Relaxed structures: P212121 As2O5(110) on R-3 ZnTiO3(0001)

1 cell of As2O5(110) on 4 of ZnTiO3(0001), with [001] along [10-10]; the film is strained by +4.9% and +1.5% in the plane and −1.4% along its normal. The learned potential PET-MAD placed the film on the substrate, for up to three pairs of terminations. DFT then relaxed up to 6 Å on each side of the interface, with the rest of the substrate held and the rest of the film rigid, and the same atoms of each slab alone.

The interface (40 As, 196 O, 32 Ti and 32 Zn atoms), relaxed in r2SCAN+rVV10:
300
Lattice="0 8.7805 0 -10.1388 0 0 0 0 51.2" pbc="T T F"
Zn -5.073 -0.001 6.587
Zn -0.004 -0.001 6.587
Zn -7.608 4.39 6.587
Zn -2.538 4.39 6.587
O -6.926 0.046 6.819
O -1.856 0.046 6.819
O -9.173 1.579 6.82
O -4.103 1.579 6.82
O -6.721 2.761 6.819
O -1.652 2.761 6.819
O -9.46 4.436 6.819
O -4.391 4.436 6.819
O -6.638 5.969 6.82
O -1.569 5.969 6.82
O -9.256 7.151 6.819
O -4.187 7.151 6.819
Ti -5.072 2.925 7.644
Ti -0.003 2.925 7.644
Ti -7.607 7.315 7.644
Ti -2.537 7.315 7.644
Ti -7.606 1.462 8.131
Ti -2.537 1.462 8.131
Ti -5.071 5.852 8.131
Ti -0.002 5.852 8.131
O -5.932 1.6 8.998
O -0.863 1.6 8.998
O -8.564 2.839 9
O -3.495 2.839 9
O -5.785 4.333 8.999
O -0.716 4.333 8.999
O -8.467 5.991 8.998
O -3.397 5.991 8.998
O -6.029 7.23 9
O -0.96 7.23 9
O -8.32 8.723 8.999
O -3.251 8.723 8.999
Zn -7.605 4.388 9.86
Zn -2.536 4.388 9.86
Zn -5.07 8.778 9.86
Zn -0.001 8.778 9.86
Zn -5.07 2.926 10.579
Zn 0 2.926 10.579
Zn -7.604 7.316 10.579
Zn -2.535 7.316 10.579
O -6.622 0.088 11.421
O -1.552 0.088 11.421
O -9.286 1.301 11.421
O -4.217 1.301 11.421
O -6.904 3.002 11.421
O -1.835 3.002 11.421
O -9.157 4.478 11.421
O -4.087 4.478 11.421
O -6.752 5.691 11.421
O -1.682 5.691 11.421
O -9.439 7.392 11.421
O -4.369 7.392 11.421
Ti -7.604 1.463 12.236
Ti -2.535 1.463 12.236
Ti -5.069 5.854 12.236
Ti 0 5.854 12.236
Ti -5.069 0 12.797
Ti 0 0 12.797
Ti -7.604 4.39 12.797
Ti -2.535 4.39 12.797
O -8.457 0.163 13.612
O -3.387 0.163 13.612
O -6.052 1.375 13.612
O -0.982 1.375 13.612
O -8.304 2.852 13.612
O -3.235 2.852 13.612
O -5.922 4.553 13.612
O -0.852 4.553 13.612
O -8.586 5.766 13.612
O -3.517 5.766 13.612
O -5.77 7.242 13.612
O -0.7 7.242 13.612
Zn -5.069 2.927 14.445
Zn 0 2.927 14.445
Zn -7.604 7.317 14.445
Zn -2.535 7.317 14.445
Zn -7.604 1.463 15.196
Zn -2.535 1.463 15.196
Zn -5.069 5.854 15.196
Zn 0 5.854 15.196
O -9.439 1.538 16.028
O -4.369 1.538 16.028
O -6.622 3.015 16.028
O -1.552 3.015 16.028
O -9.286 4.227 16.028
O -4.217 4.227 16.028
O -6.904 5.929 16.028
O -1.835 5.929 16.028
O -9.157 7.405 16.028
O -4.087 7.405 16.028
O -6.752 8.618 16.028
O -1.682 8.618 16.028
Ti -5.069 0 16.843
Ti 0 0 16.843
Ti -7.604 4.39 16.843
Ti -2.535 4.39 16.843
Ti -5.069 2.927 17.404
Ti 0 2.927 17.404
Ti -7.604 7.317 17.404
Ti -2.535 7.317 17.404
O -5.77 1.389 18.22
O -0.7 1.389 18.22
O -8.457 3.09 18.22
O -3.387 3.09 18.22
O -6.052 4.302 18.22
O -0.982 4.302 18.22
O -8.304 5.779 18.22
O -3.235 5.779 18.22
O -5.922 7.48 18.22
O -0.852 7.48 18.22
O -8.586 8.693 18.22
O -3.517 8.693 18.22
Zn -7.603 1.462 19.044
Zn -5.08 5.84 19.035
Zn -0.005 5.866 19.006
Zn -2.517 1.472 19.059
Zn -10.108 0.026 19.815
Zn -7.651 4.369 19.799
Zn -2.485 4.408 19.831
Zn -5.063 8.733 19.785
O -1.788 0.12 20.616
O -4.088 1.55 20.587
O -6.745 2.75 20.614
O -9.475 4.426 20.614
O -6.601 5.865 20.6
O -1.536 6.006 20.561
O -9.227 7.188 20.587
O -6.827 0.06 20.742
O -9.164 1.553 20.69
O -1.701 2.811 20.729
O -4.355 4.393 20.662
O -4.2 7.104 20.655
Ti -5.091 2.843 21.345
Ti -7.538 7.206 21.499
Ti -2.479 7.384 21.475
Ti -0.011 3.019 21.697
Ti -10.091 5.893 21.868
Ti -7.748 1.38 21.97
Ti -2.47 1.534 22.036
Ti -4.913 5.799 21.988
O -3.226 8.78 22.626
O -8.439 5.983 22.654
O -8.516 2.848 22.778
O -0.69 4.434 22.825
O -3.34 5.966 22.779
O -6.033 7.031 22.773
O -0.971 7.181 22.814
O -5.793 1.587 22.919
O -0.867 1.597 22.851
O -8.378 8.758 22.902
O -3.655 2.828 23.023
O -5.751 4.137 23.034
Zn -5.039 8.546 23.229
Zn -7.654 4.432 23.527
Zn -0.076 8.746 23.641
Zn -1.872 5.529 24.006
As -5.039 2.847 24.193
O -4.04 7.739 24.814
O -6.658 2.674 25.031
O -8.726 4.984 25.004
O -4.538 4.284 25.328
O -6.22 0.088 25.382
O -4.13 1.745 25.364
O -0.858 8.738 25.424
As -4.504 0.127 25.843
O -8.961 2.219 25.785
O -2.05 5.957 25.788
As -7.442 1.275 25.898
As -9.005 3.932 26.231
O -8.406 8.561 26.18
As -10.057 8.375 26.733
O -0.451 4.051 26.758
As -4.377 4.55 27.037
O -7.617 4.155 27.226
O -10.08 6.741 27.236
As -1.459 5.594 27.335
O -4.795 6.21 27.261
O -3.97 0.03 27.425
O -6.798 1.525 27.447
O -2.806 4.291 27.638
O -0.26 0.694 27.989
O -5.265 3.464 27.988
O -2.342 6.913 28.233
As -7.035 2.992 28.481
As -4.037 7.323 28.584
O -8.775 2.57 28.755
O -5.849 7.931 28.759
O -0.645 5.144 28.957
O -8.295 8.75 29.436
As -9.662 1.255 29.593
O -7.092 4.411 29.57
O -1.048 2.33 29.698
As -6.642 0.221 29.802
O -6.295 1.921 29.773
O -4.383 6.078 29.819
O -3.431 8.611 29.779
As -1.079 3.995 30.122
O -0.507 8.601 30.391
O -2.693 4.268 30.529
As -2.119 8.381 30.856
O -8.969 1.691 31.196
O -9.922 4.242 31.224
As -6.675 4.572 31.195
O -7.065 6.246 31.318
O -2.158 6.74 31.332
As -3.682 5.641 31.41
O -6.111 8.714 31.373
O -5.022 4.301 31.547
O -2.641 0.678 32.064
O -7.508 3.565 32.263
As -9.348 2.965 32.414
O -4.603 6.846 32.371
As -6.324 7.354 32.587
O -0.94 2.536 32.671
O -8.129 7.969 32.709
O -2.878 5.019 32.918
O -0.478 8.754 33.395
As -1.823 1.273 33.592
O -9.496 4.361 33.589
O -8.664 1.866 33.708
O -3.356 2.329 33.702
As -8.967 0.181 33.789
O -6.704 6.116 33.841
O -5.734 8.662 33.754
As -3.41 3.978 34.138
O -2.841 8.601 34.4
O -5.027 4.268 34.539
As -4.453 8.381 34.865
O -1.164 1.691 35.205
O -2.117 4.242 35.234
As -9.008 4.572 35.204
O -9.398 6.246 35.328
O -4.492 6.74 35.342
As -6.015 5.641 35.42
O -8.444 8.714 35.382
O -7.355 4.301 35.556
O -4.975 0.678 36.074
O -9.842 3.565 36.272
As -1.543 2.965 36.423
O -6.937 6.846 36.38
As -8.658 7.354 36.596
O -3.273 2.536 36.681
O -0.324 7.969 36.718
O -5.212 5.019 36.928
O -2.812 8.754 37.405
As -4.157 1.273 37.602
O -1.691 4.361 37.599
O -0.859 1.866 37.717
O -5.689 2.329 37.711
As -1.162 0.181 37.798
O -8.068 8.662 37.763
O -9.038 6.116 37.85
As -5.744 3.978 38.148
O -5.174 8.601 38.41
O -7.36 4.268 38.548
As -6.787 8.381 38.875
O -3.529 1.694 39.223
As -1.218 4.62 39.2
O -4.482 4.25 39.279
O -1.521 6.319 39.255
O -6.823 6.73 39.338
O -0.695 0.021 39.413
As -8.343 5.675 39.419
O -9.699 4.389 39.623
O -7.274 0.698 40.036
O -2.042 3.571 40.221
O -9.203 6.963 40.311
As -3.871 2.973 40.47
As -0.79 7.408 40.557
O -5.602 2.491 40.731
O -2.671 7.907 40.829
O -7.579 5.095 41.04
O -8.204 2.331 41.433
As -6.605 1.263 41.61
O -1.103 5.985 41.644
O -5.172 0.007 41.691
O -3.103 1.848 41.721
O -3.909 4.287 41.724
O -0.311 8.569 41.847
As -3.472 0.189 41.864
As -8.024 3.862 42.099
O -7.524 8.646 42.392
O -9.418 4.216 43.02
As -9.134 8.441 43.023
O -6.573 3.547 43.092
As -0.421 5.647 43.173
O -9.07 6.666 43.219
O -6.461 2.119 43.262
As -3.337 4.359 43.354
O -1.584 4.317 43.49
O -3.675 6.084 43.486
O -3.025 8.659 43.483
O -9.489 0.561 44.298
O -1.166 6.729 44.356
O -3.979 3.407 44.469
As -2.881 7.235 44.596

The strained slab of P212121 As2O5(110) alone (40 As and 100 O atoms), relaxed in r2SCAN+rVV10:
140
Lattice="0 8.7805 0 -10.1388 0 0 0 0 33.6" pbc="T T F"
As -5.034 2.825 6.724
O -3.917 7.772 6.854
O -6.737 2.293 6.972
O -8.549 4.919 7.007
O -4.214 1.681 7.81
O -4.857 4.257 7.826
O -6.304 8.68 7.878
As -4.549 8.732 7.966
O -8.973 2.245 8.125
O -1.459 6.479 8.085
As -7.483 1.224 8.166
As -8.905 4.023 8.285
O -1.322 7.902 8.25
O -8.629 8.575 8.279
O -0.376 4.24 8.907
As -10.005 8.216 9.236
O -7.591 4.155 9.459
As -4.413 4.569 9.451
O -2.72 4.378 9.637
O -4.772 6.232 9.601
O -3.919 8.655 9.583
O -6.799 1.587 9.694
As -1.282 5.617 9.729
O -9.816 6.689 9.908
O -0.276 0.703 10.275
O -5.215 3.501 10.476
O -2.274 6.847 10.629
As -7.096 3.023 10.757
As -3.999 7.363 10.843
O -8.825 2.587 11.057
O -5.832 7.988 11.059
O -0.6 5.005 11.271
O -8.309 8.776 11.701
As -9.667 1.267 11.905
O -7.17 4.424 11.883
O -1.085 2.289 12.022
O -3.395 8.66 12.025
As -6.648 0.243 12.093
O -6.371 1.946 12.075
O -4.375 6.118 12.117
As -1.102 3.942 12.465
O -0.518 8.613 12.687
O -2.704 4.28 12.825
As -2.13 8.393 13.152
O -8.98 1.702 13.492
O -9.933 4.254 13.52
As -6.685 4.584 13.49
O -7.075 6.258 13.614
O -2.169 6.752 13.628
As -3.692 5.652 13.706
O -6.121 8.726 13.668
O -5.032 4.313 13.843
O -2.652 0.689 14.36
O -7.519 3.576 14.559
As -9.359 2.977 14.71
O -4.614 6.858 14.667
As -6.335 7.366 14.883
O -0.95 2.548 14.967
O -8.14 7.981 15.005
O -2.889 5.031 15.214
O -0.488 8.765 15.691
As -1.834 1.285 15.888
O -9.507 4.373 15.885
O -8.675 1.878 16.004
O -3.366 2.341 15.998
O -5.745 8.674 16.049
As -8.978 0.192 16.084
O -6.715 6.127 16.136
As -3.421 3.99 16.434
O -2.851 8.613 16.696
O -5.037 4.28 16.835
As -4.464 8.393 17.161
O -1.175 1.702 17.501
O -2.128 4.254 17.529
As -9.019 4.584 17.5
O -9.409 6.258 17.623
O -4.503 6.752 17.637
As -6.026 5.652 17.716
O -8.455 8.726 17.678
O -7.366 4.313 17.852
O -4.985 0.689 18.369
O -9.852 3.576 18.568
As -1.554 2.977 18.719
O -6.948 6.858 18.676
As -8.668 7.366 18.892
O -3.284 2.548 18.976
O -0.335 7.981 19.014
O -5.223 5.031 19.223
O -2.822 8.765 19.7
As -4.168 1.285 19.897
O -1.702 4.373 19.894
O -0.87 1.878 20.013
O -5.7 2.341 20.007
As -1.173 0.192 20.094
O -9.048 6.127 20.146
O -8.079 8.674 20.059
As -5.755 3.99 20.443
O -5.185 8.613 20.705
O -7.371 4.28 20.844
As -6.797 8.393 21.17
O -3.54 1.706 21.518
As -1.228 4.632 21.496
O -4.492 4.262 21.574
O -1.531 6.331 21.551
O -6.834 6.742 21.634
O -0.705 0.032 21.709
As -8.354 5.687 21.714
O -9.709 4.401 21.918
O -7.285 0.709 22.331
O -2.053 3.583 22.517
O -9.214 6.974 22.606
As -3.881 2.985 22.766
As -0.801 7.42 22.852
O -5.613 2.502 23.026
O -2.681 7.919 23.124
O -7.59 5.106 23.336
O -8.214 2.343 23.729
As -6.616 1.274 23.905
O -1.113 5.997 23.939
O -5.183 0.019 23.986
O -3.113 1.86 24.017
O -3.919 4.298 24.02
O -0.321 8.58 24.143
As -3.483 0.201 24.16
As -8.035 3.873 24.394
O -7.535 8.657 24.688
O -9.428 4.228 25.316
As -9.145 8.452 25.318
O -6.584 3.559 25.388
As -0.432 5.658 25.469
O -9.081 6.678 25.515
O -6.472 2.13 25.558
As -3.348 4.37 25.65
O -1.594 4.328 25.786
O -3.685 6.095 25.782
O -3.035 8.671 25.778
O -9.5 0.572 26.594
O -1.177 6.74 26.652
O -3.989 3.419 26.765
As -2.891 7.247 26.892
